Relaxed structures from a DFT study of one CO molecule in amorphous silicon oxycarbide with 9% C and no H (modelled as Si42C10O64)

They can include metastable forms, forms that only their symmetry keeps from distorting, and reference structures, such as a clean host or a free molecule. Many lattices were held, and may come from another functional. Learned potentials proposed many of the starting structures, and made any amorphous part.

A cell of the film with one added CO (11 C, 65 O and 42 Si atoms), relaxed in r2SCAN+rVV10:
118
Lattice="11.5211 0.0333 0.2848 0.0338 11.5168 0.5109 0.2905 0.5199 11.7174" pbc="T T T"
O 0.252 8.839 0.471
Si 11.065 0.729 0.598
Si 7.919 7.419 0.641
O 4.879 2.656 0.841
C 4.297 5.521 0.86
O 9.729 1.339 1.318
O 1.621 4.459 1.402
O 11.359 6.436 1.43
Si 0.414 3.332 1.492
O 6.971 4.512 1.491
O 2.72 1.252 1.588
Si 9.976 5.599 1.609
O 6.614 7.1 1.558
O 8.792 8.423 1.59
O 10.469 4.098 1.948
Si 5.886 5.707 1.86
Si 0.529 9.293 1.995
Si 3.992 2.145 2.092
Si 2.948 5.121 2.129
C 0.264 11.123 2.174
O 7.413 1.409 2.345
Si 1.492 0.656 2.519
O 1.986 8.845 2.523
Si 8.924 1.04 2.667
O 9.27 6.252 2.911
O 4.883 1.133 2.993
C 0.759 2.317 3.074
C 3.578 3.663 3.147
O 2.588 6.437 3.054
Si 9.207 7.885 3.092
O 5.546 5.608 3.441
Si 6.33 1.612 3.513
C 10.76 8.687 3.617
O 9.07 10.979 3.584
Si 2.469 7.915 3.764
Si 10.582 10.491 3.841
O 6.311 3.168 3.861
O 9.556 1.743 3.988
Si 2.097 3.194 4.091
Si 5.101 4.186 4.105
O 8.096 8.063 4.245
O 2.184 11.203 4.18
O 3.9 8.541 4.254
Si 10.901 2.364 4.62
O 1.408 4.555 4.682
O 6.807 0.821 4.801
O 10.441 3.856 5.094
O 2.562 2.19 5.295
Si 11.192 8.004 5.341
C 1.424 8.425 5.331
Si 1.356 10.341 5.31
O 11.304 10.83 5.269
O 11.011 6.387 5.411
O 5.898 7.715 5.644
O 5.043 4.298 5.713
Si 11.507 4.893 5.707
O 3.605 6.464 5.68
Si 4.331 7.944 5.701
Si 7.38 8.294 5.654
O 7.345 9.877 5.917
O 11.567 1.711 5.991
Si 1.557 1.355 6.257
O 4.968 10.899 6.417
Si 6.565 11.199 6.38
Si 4.169 5.265 6.63
O 10.339 8.595 6.628
O 8.072 7.564 6.92
C 1.929 11.06 6.88
O 0.261 4.556 6.997
O 7.878 4.001 7.109
O 2.953 4.405 7.207
Si 1.869 8.053 7.193
C 3.679 8.614 7.364
Si 3.709 10.549 7.383
O 1.839 1.762 7.809
O 5.01 6.042 7.774
O 1.642 6.56 7.809
Si 9.23 8.286 7.796
O 7.21 11.711 7.761
Si 1.573 4.93 7.874
C 8.129 4.494 8.101
O 0.873 8.95 8.179
Si 0.91 10.554 8.385
Si 4.642 7.448 8.521
O 8.694 9.644 8.515
O 3.967 11.559 8.685
Si 2.651 0.791 8.872
O 9.696 7.25 8.944
O 11.047 11.422 8.877
O 6.002 8.177 9.02
Si 7.833 10.935 9.031
O 1.569 4.189 9.296
Si 10.289 0.791 9.548
O 10.445 2.421 9.511
O 1.757 10.999 9.72
O 3.868 6.94 9.854
O 6.52 10.554 9.932
O 8.765 11.917 9.907
O 10.73 5.052 10.033
O 2.842 1.781 10.112
Si 10.266 6.589 10.305
Si 6.229 9.038 10.386
Si 2.198 3.26 10.473
Si 10.525 3.572 10.688
O 11.609 7.469 10.65
O 3.577 4.104 10.815
O 6.463 4.731 10.865
O 7.648 8.634 11.034
O 8.987 3.698 11.346
Si 3.98 7.386 11.418
O 4.956 8.726 11.364
C 0.584 2.949 11.534
O 10.928 11.91 11.516
Si 4.967 4.478 11.59
Si 7.929 4.892 11.704
Si 0.835 7.83 11.732
C 9.13 6.416 11.802
O 2.434 7.677 11.788

A cell of the film with one added CO (11 C, 65 O and 42 Si atoms), relaxed in r2SCAN+rVV10:
118
Lattice="11.5211 0.0333 0.2848 0.0338 11.5168 0.5109 0.2905 0.5199 11.7174" pbc="T T T"
O 0.247 8.832 0.475
Si 11.062 0.723 0.602
Si 7.917 7.414 0.65
O 4.878 2.654 0.842
C 4.294 5.518 0.865
O 9.725 1.335 1.322
O 1.618 4.454 1.407
O 11.358 6.43 1.436
Si 0.411 3.326 1.497
O 6.966 4.507 1.507
O 2.72 1.247 1.593
Si 9.975 5.594 1.619
O 6.612 7.095 1.566
O 8.791 8.417 1.597
Si 5.88 5.705 1.869
O 10.466 4.091 1.954
Si 0.525 9.288 1.999
Si 3.992 2.142 2.094
Si 2.944 5.117 2.134
C 0.262 11.117 2.178
O 7.412 1.408 2.354
Si 1.491 0.65 2.523
O 1.982 8.839 2.527
Si 8.923 1.036 2.673
O 9.27 6.247 2.919
O 4.884 1.131 2.996
C 0.757 2.311 3.078
C 3.576 3.659 3.15
O 2.583 6.432 3.059
Si 9.206 7.88 3.099
O 5.539 5.607 3.448
Si 6.328 1.611 3.521
C 10.758 8.682 3.624
O 9.068 10.974 3.589
Si 2.464 7.91 3.769
Si 10.58 10.486 3.846
O 6.308 3.167 3.869
O 9.556 1.736 3.994
Si 2.095 3.188 4.094
Si 5.096 4.184 4.11
O 8.094 8.056 4.25
O 2.181 11.196 4.184
O 3.895 8.534 4.258
Si 10.9 2.359 4.626
O 1.405 4.547 4.686
O 6.803 0.825 4.814
O 10.438 3.849 5.1
O 2.564 2.184 5.296
Si 11.19 7.997 5.348
C 1.421 8.421 5.338
Si 1.354 10.336 5.316
O 11.301 10.825 5.275
O 11.012 6.381 5.411
O 5.894 7.711 5.644
O 5.045 4.298 5.719
Si 11.504 4.886 5.713
O 3.602 6.457 5.688
Si 4.327 7.938 5.705
Si 7.375 8.289 5.657
O 7.341 9.874 5.913
O 11.57 1.707 5.995
Si 1.56 1.351 6.261
O 4.964 10.895 6.416
Si 6.561 11.192 6.382
Si 4.169 5.26 6.641
O 10.338 8.582 6.639
O 8.063 7.561 6.925
C 1.928 11.056 6.885
O 0.263 4.552 7.001
O 2.953 4.399 7.215
Si 1.867 8.049 7.2
C 3.677 8.611 7.369
Si 3.707 10.545 7.387
O 1.843 1.761 7.812
O 5.008 6.043 7.781
O 1.641 6.557 7.816
Si 9.223 8.274 7.802
O 7.206 11.696 7.766
Si 1.572 4.926 7.879
O 7.563 3.355 8.053
O 0.874 8.947 8.188
C 6.471 3.122 8.26
Si 0.912 10.552 8.392
Si 4.64 7.447 8.527
O 8.692 9.634 8.523
O 3.969 11.554 8.688
Si 2.657 0.791 8.875
O 11.046 11.414 8.883
O 9.677 7.234 8.954
O 5.999 8.176 9.028
Si 7.831 10.924 9.038
O 1.561 4.189 9.304
O 10.447 2.411 9.519
Si 10.286 0.783 9.554
O 1.758 11.002 9.725
O 3.865 6.939 9.86
O 6.519 10.55 9.943
O 8.762 11.909 9.91
O 10.707 5.041 10.024
O 2.842 1.781 10.117
Si 10.26 6.581 10.312
Si 6.226 9.034 10.395
Si 2.196 3.258 10.475
Si 10.52 3.563 10.69
O 11.606 7.457 10.655
O 3.572 4.105 10.821
O 6.467 4.737 10.875
O 7.645 8.627 11.041
O 8.977 3.692 11.345
Si 3.977 7.384 11.424
O 4.953 8.723 11.373
C 0.58 2.945 11.538
O 10.922 11.901 11.523
Si 4.964 4.477 11.592
Si 7.928 4.889 11.724
Si 0.831 7.823 11.737
C 9.129 6.41 11.813
O 2.431 7.673 11.793

A cell of the film with one added CO (11 C, 65 O and 42 Si atoms), relaxed in r2SCAN+rVV10:
118
Lattice="11.5211 0.0333 0.2848 0.0338 11.5168 0.5109 0.2905 0.5199 11.7174" pbc="T T T"
O 0.247 8.841 0.453
Si 11.063 0.733 0.58
Si 7.916 7.421 0.625
O 4.876 2.663 0.823
C 4.293 5.525 0.842
O 9.725 1.345 1.299
O 1.619 4.462 1.382
O 11.355 6.439 1.414
Si 0.412 3.335 1.474
O 6.965 4.514 1.484
O 6.612 7.101 1.543
O 2.723 1.255 1.574
Si 9.973 5.601 1.595
O 8.787 8.423 1.577
Si 5.878 5.71 1.846
C 6.065 10.112 1.815
O 10.467 4.1 1.932
Si 0.525 9.298 1.976
Si 3.99 2.158 2.077
Si 2.943 5.128 2.111
C 0.263 11.128 2.157
O 7.412 1.426 2.333
Si 1.491 0.661 2.502
O 1.982 8.85 2.503
Si 8.923 1.048 2.65
O 9.269 6.253 2.896
O 6.114 10.022 2.946
O 4.881 1.155 2.986
O 2.577 6.442 3.035
C 0.758 2.322 3.056
C 3.574 3.674 3.131
Si 9.208 7.885 3.079
O 5.537 5.619 3.426
Si 6.331 1.628 3.506
C 10.758 8.692 3.6
O 9.067 10.985 3.562
Si 2.456 7.919 3.748
Si 10.578 10.496 3.823
O 6.312 3.184 3.851
O 9.557 1.746 3.971
Si 2.095 3.2 4.074
Si 5.096 4.197 4.093
O 8.106 8.06 4.238
O 3.885 8.544 4.236
O 2.179 11.207 4.163
Si 10.901 2.37 4.603
O 1.403 4.559 4.664
O 6.808 0.835 4.791
O 10.437 3.859 5.079
O 2.562 2.196 5.276
Si 11.185 8.008 5.328
C 1.415 8.43 5.316
Si 1.35 10.346 5.294
O 11.298 10.835 5.252
O 11.009 6.391 5.39
O 5.893 7.732 5.611
Si 7.376 8.303 5.638
O 5.044 4.307 5.701
Si 11.503 4.897 5.692
O 3.603 6.469 5.663
Si 4.326 7.952 5.681
O 7.353 9.886 5.903
O 11.569 1.716 5.971
Si 1.558 1.36 6.239
O 4.969 10.905 6.397
Si 6.568 11.204 6.363
Si 4.17 5.275 6.618
O 10.329 8.591 6.616
O 8.054 7.571 6.91
C 1.927 11.066 6.862
O 0.264 4.561 6.979
O 2.956 4.413 7.197
Si 1.865 8.06 7.177
C 3.675 8.623 7.346
Si 3.709 10.556 7.363
O 7.211 11.714 7.747
O 1.84 1.77 7.79
O 5.009 6.058 7.756
O 1.639 6.568 7.793
Si 9.217 8.285 7.783
Si 1.573 4.938 7.858
O 0.87 8.957 8.165
Si 0.909 10.561 8.368
Si 4.639 7.46 8.505
O 8.693 9.646 8.506
O 3.966 11.567 8.665
Si 2.651 0.798 8.853
O 9.676 7.243 8.931
O 11.045 11.426 8.861
O 5.993 8.189 9.013
Si 7.828 10.937 9.019
O 1.561 4.2 9.282
Si 10.284 0.79 9.535
O 10.443 2.419 9.499
O 1.756 11.007 9.703
O 3.859 6.947 9.835
O 6.514 10.561 9.916
O 8.762 11.912 9.9
O 10.706 5.049 10.002
O 2.84 1.789 10.093
Si 10.259 6.589 10.289
Si 6.222 9.05 10.381
Si 2.196 3.267 10.454
O 11.604 7.465 10.632
Si 10.52 3.571 10.67
O 3.576 4.11 10.794
O 6.466 4.74 10.851
O 7.642 8.633 11.018
O 8.979 3.701 11.328
Si 3.974 7.389 11.399
O 4.946 8.729 11.353
C 0.581 2.954 11.517
O 10.927 11.91 11.502
Si 4.966 4.484 11.57
Si 7.926 4.894 11.7
Si 0.829 7.831 11.715
C 9.128 6.417 11.79
O 2.428 7.677 11.772

A cell of the film with one added CO (11 C, 65 O and 42 Si atoms), relaxed in r2SCAN+rVV10:
118
Lattice="11.5211 0.0333 0.2848 0.0338 11.5168 0.5109 0.2905 0.5199 11.7174" pbc="T T T"
O 0.217 8.857 0.516
Si 11.034 0.75 0.642
Si 7.89 7.434 0.686
O 4.846 2.681 0.885
C 4.265 5.542 0.905
O 9.697 1.362 1.362
O 1.592 4.478 1.444
Si 0.385 3.351 1.538
O 6.937 4.528 1.547
O 11.329 6.454 1.477
O 2.694 1.274 1.637
O 6.586 7.115 1.606
O 8.76 8.438 1.638
Si 9.947 5.616 1.659
C 6.084 10.107 1.84
Si 5.852 5.725 1.909
O 10.439 4.115 1.996
Si 0.496 9.314 2.039
Si 3.961 2.176 2.14
Si 2.915 5.144 2.175
C 0.234 11.145 2.219
O 7.383 1.443 2.396
Si 1.463 0.678 2.565
O 1.953 8.866 2.566
Si 8.894 1.066 2.713
O 4.852 1.173 3.047
O 9.242 6.269 2.96
O 6.068 10.061 2.975
C 0.73 2.338 3.12
O 2.549 6.458 3.098
Si 9.179 7.901 3.141
C 3.547 3.691 3.195
O 5.511 5.634 3.489
Si 6.302 1.643 3.568
O 9.039 11.003 3.626
C 10.729 8.709 3.663
Si 2.428 7.935 3.811
O 6.284 3.199 3.916
Si 10.55 10.513 3.885
O 9.528 1.764 4.033
Si 2.066 3.217 4.137
Si 5.069 4.213 4.157
O 2.152 11.222 4.225
O 8.074 8.077 4.297
O 3.857 8.559 4.299
Si 10.872 2.387 4.666
O 1.375 4.576 4.727
O 6.778 0.848 4.852
O 10.408 3.876 5.143
O 2.533 2.213 5.34
O 11.271 10.852 5.314
Si 11.156 8.025 5.391
C 1.387 8.447 5.379
Si 1.323 10.363 5.356
O 10.98 6.408 5.455
O 3.575 6.484 5.727
O 5.864 7.747 5.676
Si 4.297 7.967 5.744
Si 7.348 8.319 5.7
O 5.016 4.322 5.765
Si 11.475 4.914 5.755
O 11.538 1.733 6.035
O 7.324 9.902 5.964
Si 1.528 1.377 6.302
Si 6.536 11.218 6.425
O 4.938 10.918 6.457
Si 4.143 5.291 6.683
O 10.303 8.61 6.68
C 1.898 11.082 6.924
O 0.236 4.577 7.042
O 8.029 7.588 6.97
Si 1.837 8.076 7.239
O 2.929 4.429 7.262
C 3.646 8.639 7.408
Si 3.679 10.572 7.425
O 4.982 6.075 7.821
Si 9.189 8.303 7.846
O 7.175 11.728 7.81
O 1.809 1.787 7.853
Si 1.545 4.954 7.92
O 1.61 6.584 7.855
O 0.843 8.973 8.227
Si 0.882 10.577 8.431
Si 4.61 7.478 8.568
O 8.663 9.664 8.568
O 3.938 11.585 8.726
Si 2.623 0.815 8.915
O 11.018 11.442 8.924
O 9.647 7.262 8.995
O 5.963 8.213 9.074
Si 7.799 10.955 9.082
O 1.532 4.217 9.345
Si 10.258 0.808 9.595
O 10.418 2.437 9.56
O 1.731 11.023 9.765
O 3.832 6.965 9.898
O 6.491 10.58 9.988
O 8.735 11.935 9.954
O 10.678 5.066 10.063
O 2.813 1.807 10.155
Si 10.231 6.606 10.351
Si 6.195 9.068 10.445
Si 2.168 3.284 10.516
Si 10.493 3.589 10.732
O 11.576 7.481 10.696
O 3.549 4.128 10.856
O 6.439 4.757 10.914
O 7.615 8.64 11.076
O 8.952 3.716 11.389
O 4.919 8.746 11.418
Si 3.946 7.406 11.463
C 0.553 2.971 11.579
Si 4.938 4.502 11.632
O 10.897 11.927 11.564
Si 7.898 4.909 11.762
O 2.4 7.695 11.835
Si 0.802 7.848 11.778
C 9.101 6.431 11.854

A cell of the film with one added CO (11 C, 65 O and 42 Si atoms), relaxed in r2SCAN+rVV10:
118
Lattice="11.5211 0.0333 0.2848 0.0338 11.5168 0.5109 0.2905 0.5199 11.7174" pbc="T T T"
O 0.224 8.794 0.41
Si 11.044 0.685 0.54
Si 7.898 7.376 0.579
O 4.861 2.614 0.771
C 4.273 5.476 0.793
O 9.706 1.295 1.26
O 1.598 4.415 1.341
Si 0.392 3.288 1.435
O 6.949 4.466 1.441
O 11.338 6.391 1.369
O 2.702 1.207 1.526
O 6.59 7.056 1.49
O 8.768 8.379 1.53
Si 9.955 5.555 1.552
Si 5.86 5.665 1.792
O 10.447 4.054 1.892
Si 0.503 9.249 1.934
Si 3.976 2.103 2.025
Si 2.927 5.078 2.065
C 0.243 11.079 2.116
O 7.395 1.378 2.293
Si 1.474 0.612 2.458
O 1.96 8.8 2.459
Si 8.904 0.998 2.611
O 4.866 1.093 2.928
O 9.248 6.209 2.852
C 0.742 2.272 3.014
O 2.569 6.394 2.99
Si 9.182 7.842 3.032
C 3.559 3.62 3.081
O 5.52 5.57 3.371
Si 6.309 1.57 3.461
O 9.048 10.935 3.524
C 10.735 8.643 3.557
Si 2.445 7.873 3.702
O 6.287 3.125 3.818
Si 10.559 10.448 3.783
O 9.543 1.692 3.933
Si 2.081 3.147 4.029
Si 5.078 4.15 4.038
O 2.162 11.159 4.122
O 8.071 8.016 4.184
O 3.873 8.507 4.191
Si 10.887 2.316 4.564
O 1.39 4.507 4.62
O 6.788 0.768 4.74
O 10.421 3.806 5.036
O 2.55 2.146 5.234
O 11.281 10.785 5.212
O 10.997 6.339 5.339
Si 11.171 7.956 5.277
C 1.399 8.382 5.269
Si 1.335 10.297 5.252
O 5.023 4.299 5.639
Si 11.488 4.845 5.645
O 3.559 6.437 5.618
O 5.867 7.66 5.572
Si 4.303 7.909 5.638
Si 7.348 8.241 5.591
O 11.559 1.669 5.934
O 7.307 9.823 5.853
Si 1.549 1.31 6.2
Si 6.547 11.152 6.325
O 4.949 10.861 6.387
Si 4.133 5.242 6.563
O 10.314 8.533 6.567
C 1.91 11.014 6.824
O 0.242 4.512 6.934
O 8.038 7.515 6.859
O 2.93 4.363 7.139
Si 1.843 8.007 7.13
C 3.652 8.572 7.305
Si 3.684 10.496 7.337
C 5.453 2.259 7.557
O 4.974 6.008 7.709
Si 9.205 8.22 7.734
O 7.237 11.645 7.693
O 1.838 1.712 7.753
Si 1.551 4.885 7.813
O 1.618 6.516 7.752
O 0.842 8.905 8.113
Si 0.877 10.509 8.321
Si 4.614 7.408 8.461
O 8.69 9.577 8.47
O 5.594 2.717 8.59
O 3.928 11.469 8.669
Si 2.615 0.729 8.832
O 11.015 11.381 8.808
O 9.662 7.175 8.88
O 5.977 8.129 8.961
Si 7.83 10.869 8.977
O 1.545 4.138 9.232
Si 10.266 0.741 9.493
O 10.421 2.37 9.456
O 1.702 10.951 9.671
O 3.838 6.902 9.793
O 6.5 10.504 9.86
O 8.745 11.854 9.865
O 10.695 4.998 9.965
O 2.807 1.725 10.068
Si 10.244 6.537 10.246
Si 6.206 8.992 10.324
Si 2.175 3.213 10.413
Si 10.501 3.521 10.631
O 11.585 7.42 10.588
O 3.554 4.059 10.75
O 6.45 4.707 10.808
O 7.626 8.59 10.971
O 8.96 3.654 11.284
O 4.933 8.683 11.303
Si 3.956 7.344 11.356
C 0.559 2.906 11.477
Si 4.948 4.435 11.518
O 10.91 11.863 11.46
Si 7.908 4.849 11.656
C 9.11 6.371 11.745
O 2.41 7.637 11.729
Si 0.811 7.786 11.671

A cell of the film with one added CO (11 C, 65 O and 42 Si atoms), relaxed in r2SCAN+rVV10:
118
Lattice="12.1767 0.158 0.2167 0.1586 11.6059 -0.4266 0.2166 -0.4225 12.1184" pbc="T T T"
Si 0.805 10.447 -0.28
Si 2.366 4.04 0.13
O 7.176 9.495 0.177
Si 4.465 6.006 0.276
C 4.89 7.83 0.522
C 3.708 2.785 0.561
Si 3.098 8.583 0.648
Si 11.924 4.822 0.841
Si 5.44 3.282 0.931
O 3.467 0.131 1.026
O 10.741 5.888 1.024
O 6.436 1.971 1.053
C 11.382 3.04 1.133
C 1.68 7.435 1.116
Si 9.435 2.859 1.227
O 0.523 10.083 1.274
C 8.326 4.491 1.393
Si 7.704 9.878 1.63
C 1.28 4.521 1.687
O 7.559 11.443 1.675
Si 3.143 1.527 1.79
O 3.795 5.738 1.825
O 3.145 9.625 1.892
Si 9.536 5.653 2.027
Si 0.563 8.634 1.992
O 9.251 9.662 2.03
O 1.577 1.729 2.195
O 11.282 8.126 2.237
Si 7.28 1.387 2.347
Si 2.217 6.041 2.282
Si 5.733 7.737 2.295
Si 0.513 2.952 2.393
O 8.928 7.075 2.423
O 8.769 2.037 2.489
O 5.696 3.871 2.454
O 6.388 6.297 2.574
O 6.89 8.847 2.566
Si 6.995 4.791 2.726
Si 9.809 8.375 2.796
O 5.237 10.839 2.99
O 3.933 1.559 3.206
Si 4.061 9.737 3.201
O 10.191 4.91 3.329
O 4.63 8.221 3.412
O 0.943 8.844 3.556
O 6.487 1.492 3.773
O 2.014 6.518 3.858
Si 5.078 0.752 4.024
O 12.205 3.084 4.166
O 7.705 4.553 4.177
O 9.784 8.443 4.406
O 3.163 10.306 4.386
Si 9.265 4.616 4.645
Si 1.13 7.678 4.665
O 9.818 3.232 5.284
O 11.893 7.138 5.272
Si 10.298 7.364 5.502
Si 3.478 11.399 5.544
O 4.696 0.578 5.602
Si 11.411 2.976 5.585
O 9.524 5.93 5.551
C 6.803 8.284 5.792
O 2.148 0.9 5.959
O 1.709 8.427 6
O 6.385 9.329 5.953
O 11.754 1.582 6.356
O 11.788 4.142 6.656
O 9.95 8.028 6.915
O 3.343 10.459 6.872
O 0.805 10.897 6.943
Si 0.874 0.873 6.966
Si 1.903 9.67 7.058
Si 11.14 4.537 8.101
O 1.327 1.829 8.203
O 9.587 4.021 8.248
O 11.289 6.142 8.208
Si 10.33 7.429 8.356
O 1.851 9.052 8.543
O 2.354 4.346 8.804
O 7.044 3.348 9.129
O 11.033 8.697 9.065
Si 1.324 3.116 9.224
O 4.956 4.924 9.17
O 9.025 6.896 9.16
O 3.357 6.97 9.22
Si 8.658 3.268 9.349
O 11.986 3.85 9.289
O 9.136 1.715 9.454
Si 3.429 5.345 9.544
Si 2.312 8.127 9.769
O 4.651 2.464 9.964
Si 5.702 3.724 9.981
O 9.878 10.941 10.08
O 6.875 7.854 10.221
O 1.143 7.169 10.4
Si 10.567 9.5 10.386
O 3.608 0.145 10.587
Si 8.413 7.41 10.563
Si 9.887 0.937 10.66
O 11.47 1.306 10.661
O 8.859 3.98 10.791
Si 3.553 1.729 10.928
C 1.808 2.464 10.915
O 5.303 9.82 11.009
O 9.493 8.515 11.092
C 2.662 9.208 11.28
O 11.883 9.714 11.262
Si 3.898 10.57 11.265
O 0.508 4.94 11.367
C 3.176 5.203 11.371
Si 6.112 8.514 11.498
Si 0.365 1.468 11.634
Si 1.572 6.161 11.604
O 8.232 6.281 11.716
C 6.056 4.264 11.795
Si 7.904 4.692 11.913
O 0.961 0.023 12.106
O 9.281 1.485 12.064

A cell of the film with one added CO (11 C, 65 O and 42 Si atoms), relaxed in r2SCAN+rVV10:
118
Lattice="12.1767 0.158 0.2167 0.1586 11.6059 -0.4266 0.2166 -0.4225 12.1184" pbc="T T T"
Si 0.811 10.447 -0.285
Si 2.373 4.039 0.129
O 7.177 9.506 0.169
Si 4.471 6.005 0.276
C 4.897 7.829 0.521
C 3.715 2.782 0.558
Si 3.104 8.581 0.646
Si 11.931 4.82 0.836
Si 5.447 3.278 0.928
O 3.476 0.128 1.019
O 10.745 5.884 1.02
O 6.444 1.967 1.056
C 11.392 3.037 1.13
C 1.687 7.434 1.114
Si 9.446 2.856 1.224
O 0.525 10.081 1.267
C 8.333 4.487 1.391
Si 7.714 9.875 1.623
C 1.284 4.522 1.683
O 7.573 11.44 1.682
Si 3.151 1.523 1.786
O 3.801 5.737 1.825
O 3.154 9.622 1.891
Si 9.543 5.647 2.026
Si 0.567 8.633 1.987
O 9.262 9.653 2.012
O 1.589 1.728 2.198
O 11.29 8.118 2.237
Si 7.292 1.385 2.348
Si 2.222 6.038 2.283
Si 5.742 7.735 2.295
Si 0.525 2.953 2.393
O 8.936 7.068 2.425
O 8.78 2.036 2.488
O 5.701 3.867 2.454
O 6.394 6.293 2.575
O 6.904 8.84 2.556
Si 7.001 4.787 2.722
Si 9.816 8.372 2.791
O 5.253 10.827 2.993
O 3.949 1.541 3.198
Si 4.069 9.731 3.199
O 10.197 4.903 3.327
O 4.643 8.219 3.414
O 0.941 8.857 3.552
O 6.498 1.489 3.775
O 2.02 6.539 3.853
Si 5.094 0.739 4.02
O 12.195 3.073 4.159
O 7.708 4.551 4.175
O 9.787 8.447 4.4
O 3.168 10.309 4.378
Si 9.269 4.617 4.643
Si 1.13 7.691 4.66
C 3.153 3.887 4.813
O 9.819 3.236 5.291
O 11.896 7.143 5.268
O 9.519 5.939 5.54
Si 10.302 7.371 5.497
Si 3.48 11.401 5.536
O 4.704 0.572 5.599
Si 11.412 2.975 5.582
O 3.857 3.844 5.703
O 2.152 0.905 5.951
O 1.708 8.436 5.997
O 11.758 1.584 6.357
O 11.799 4.143 6.65
O 9.953 8.026 6.913
O 3.348 10.464 6.866
O 0.813 10.903 6.943
Si 0.88 0.878 6.963
Si 1.909 9.674 7.057
Si 11.149 4.537 8.096
O 1.34 1.834 8.196
O 9.596 4.022 8.243
O 11.297 6.142 8.2
Si 10.336 7.427 8.352
O 1.86 9.054 8.541
O 2.361 4.349 8.8
O 7.052 3.348 9.125
O 11.039 8.695 9.061
Si 1.333 3.119 9.222
O 4.964 4.924 9.169
O 9.036 6.889 9.162
O 3.364 6.97 9.219
Si 8.666 3.268 9.345
O 11.994 3.85 9.284
O 9.144 1.716 9.451
Si 3.438 5.346 9.541
Si 2.319 8.127 9.767
O 4.658 2.462 9.958
Si 5.709 3.722 9.977
O 9.884 10.941 10.074
O 6.882 7.846 10.221
O 1.149 7.168 10.397
Si 10.572 9.499 10.381
O 3.614 0.144 10.582
Si 8.422 7.406 10.562
Si 9.894 0.936 10.656
O 11.478 1.304 10.657
O 8.866 3.98 10.787
Si 3.56 1.729 10.923
C 1.815 2.464 10.911
O 5.306 9.814 10.997
O 9.498 8.515 11.089
C 2.668 9.206 11.277
O 11.889 9.717 11.255
Si 3.904 10.567 11.258
O 0.513 4.94 11.362
C 3.183 5.202 11.369
Si 6.117 8.511 11.494
Si 0.372 1.467 11.631
Si 1.578 6.16 11.602
O 8.242 6.279 11.718
C 6.063 4.261 11.793
Si 7.912 4.69 11.911
O 0.97 0.023 12.104
O 9.289 1.483 12.061

A cell of the film with one added CO (11 C, 65 O and 42 Si atoms), relaxed in r2SCAN+rVV10:
118
Lattice="12.1767 0.158 0.2167 0.1586 11.6059 -0.4266 0.2166 -0.4225 12.1184" pbc="T T T"
Si 0.804 10.446 -0.279
Si 2.368 4.039 0.129
O 7.171 9.513 0.176
Si 4.467 6.006 0.277
C 4.892 7.831 0.524
C 3.71 2.784 0.56
Si 3.1 8.582 0.646
Si 11.924 4.821 0.839
Si 5.442 3.278 0.93
O 3.47 0.13 1.025
O 10.738 5.885 1.019
O 6.437 1.965 1.057
C 11.383 3.039 1.133
C 1.682 7.435 1.113
Si 9.435 2.86 1.228
O 0.523 10.081 1.275
C 8.325 4.489 1.395
Si 7.708 9.879 1.63
C 1.281 4.52 1.686
O 7.569 11.443 1.694
Si 3.143 1.526 1.788
O 3.796 5.737 1.825
O 3.147 9.622 1.892
Si 9.536 5.649 2.026
Si 0.564 8.631 1.99
O 9.257 9.654 2.017
O 1.577 1.728 2.193
O 11.286 8.118 2.238
Si 2.217 6.04 2.277
Si 5.736 7.738 2.299
Si 7.283 1.388 2.352
Si 0.514 2.952 2.392
O 8.93 7.071 2.427
O 8.771 2.039 2.493
O 5.695 3.869 2.453
O 6.392 6.297 2.57
O 6.895 8.846 2.563
Si 6.99 4.791 2.731
Si 9.812 8.372 2.794
O 5.238 10.841 2.989
O 3.93 1.56 3.207
Si 4.063 9.738 3.2
O 10.198 4.907 3.326
O 4.637 8.225 3.42
O 0.945 8.843 3.554
O 6.486 1.497 3.776
O 2.015 6.517 3.855
Si 5.078 0.754 4.021
O 12.21 3.083 4.167
O 7.71 4.55 4.177
O 9.788 8.443 4.404
O 3.159 10.312 4.38
Si 9.271 4.616 4.641
Si 1.132 7.677 4.665
O 9.823 3.234 5.285
O 11.896 7.135 5.273
C 4.627 5.446 5.443
O 9.519 5.935 5.544
Si 10.302 7.367 5.5
Si 3.474 11.403 5.539
O 4.697 0.575 5.601
Si 11.414 2.977 5.586
O 2.147 0.906 5.958
O 1.712 8.427 5.998
O 3.921 5.704 6.295
O 11.754 1.583 6.358
O 11.793 4.143 6.657
O 9.952 8.025 6.914
O 3.346 10.461 6.867
O 0.809 10.897 6.941
Si 0.874 0.875 6.967
Si 1.907 9.669 7.056
Si 11.142 4.536 8.102
O 1.329 1.828 8.204
O 9.59 4.02 8.248
O 11.291 6.142 8.208
Si 10.331 7.428 8.356
O 1.857 9.052 8.542
O 2.355 4.345 8.805
O 7.046 3.347 9.126
O 11.032 8.696 9.066
Si 1.325 3.117 9.226
O 4.959 4.921 9.169
O 9.027 6.892 9.162
O 3.364 6.972 9.226
Si 8.66 3.267 9.349
O 11.987 3.849 9.29
O 9.136 1.714 9.455
Si 3.432 5.347 9.54
Si 2.315 8.128 9.769
O 4.653 2.461 9.963
Si 5.704 3.722 9.982
O 9.878 10.941 10.083
O 6.877 7.851 10.226
O 1.145 7.168 10.396
Si 10.566 9.498 10.388
O 3.607 0.144 10.586
Si 8.415 7.406 10.564
Si 9.887 0.936 10.662
O 11.47 1.305 10.662
O 8.859 3.979 10.791
Si 3.554 1.728 10.927
C 1.808 2.462 10.915
O 5.299 9.817 11.002
O 9.491 8.513 11.094
C 2.661 9.208 11.281
O 11.882 9.711 11.264
Si 3.896 10.569 11.264
O 0.51 4.939 11.366
C 3.179 5.202 11.369
Si 6.112 8.516 11.499
Si 0.365 1.467 11.635
Si 1.575 6.159 11.601
O 8.234 6.279 11.719
C 6.058 4.261 11.795
Si 7.906 4.69 11.915
O 0.96 0.022 12.107
O 9.282 1.485 12.066
